Relaxed structures from a DFT study of gaseous GeCl2(OEt); name: dichloro(ethoxo)germanium

They can include metastable forms and fragments. An ion may have rearranged or come apart. Learned potentials proposed many of the starting structures.

The neutral form of GeCl2(OEt) (2 C, 2 Cl, 1 Ge, 5 H and 1 O atoms, doublet), relaxed in ωB97X-D3(BJ):
11
pbc="F F F"
Ge 1.443 -0.886 -1.034
Cl -0.16 -1.947 -2.027
Cl 2.969 -0.408 -2.462
C -0.642 0.017 1.358
C -0.496 0.786 0.057
O 0.818 0.672 -0.497
H -1.628 0.194 1.794
H 0.119 0.329 2.076
H -0.542 -1.06 1.188
H -1.235 0.449 -0.677
H -0.646 1.855 0.225

The cation of GeCl2(OEt) (2 C, 2 Cl, 1 Ge, 5 H and 1 O atoms, charge +1, singlet), relaxed in ωB97X-D3(BJ):
11
pbc="F F F"
Ge 0.944 0.568 -1.683
Cl 2.753 0.757 -2.604
Cl -0.745 0.204 -2.786
C -0.524 -0.946 1.009
C -0.311 0.533 0.809
O 0.897 0.768 -0.013
H -1.376 -1.099 1.675
H 0.354 -1.409 1.462
H -0.754 -1.45 0.064
H -1.16 1.023 0.328
H -0.079 1.052 1.738

The anion of GeCl2(OEt) (2 C, 2 Cl, 1 Ge, 5 H and 1 O atoms, charge -1, singlet), relaxed in ωB97X-D3(BJ):
11
pbc="F F F"
Ge -0.099 0.602 2.486
Cl -2.255 1.289 1.907
Cl -0.635 -1.658 2.718
C 0.768 0.05 -1.545
C -0.057 -0.142 -0.281
O 0.575 0.511 0.791
H 1.774 -0.358 -1.409
H 0.862 1.114 -1.78
H 0.298 -0.457 -2.396
H -1.068 0.26 -0.428
H -0.165 -1.212 -0.062
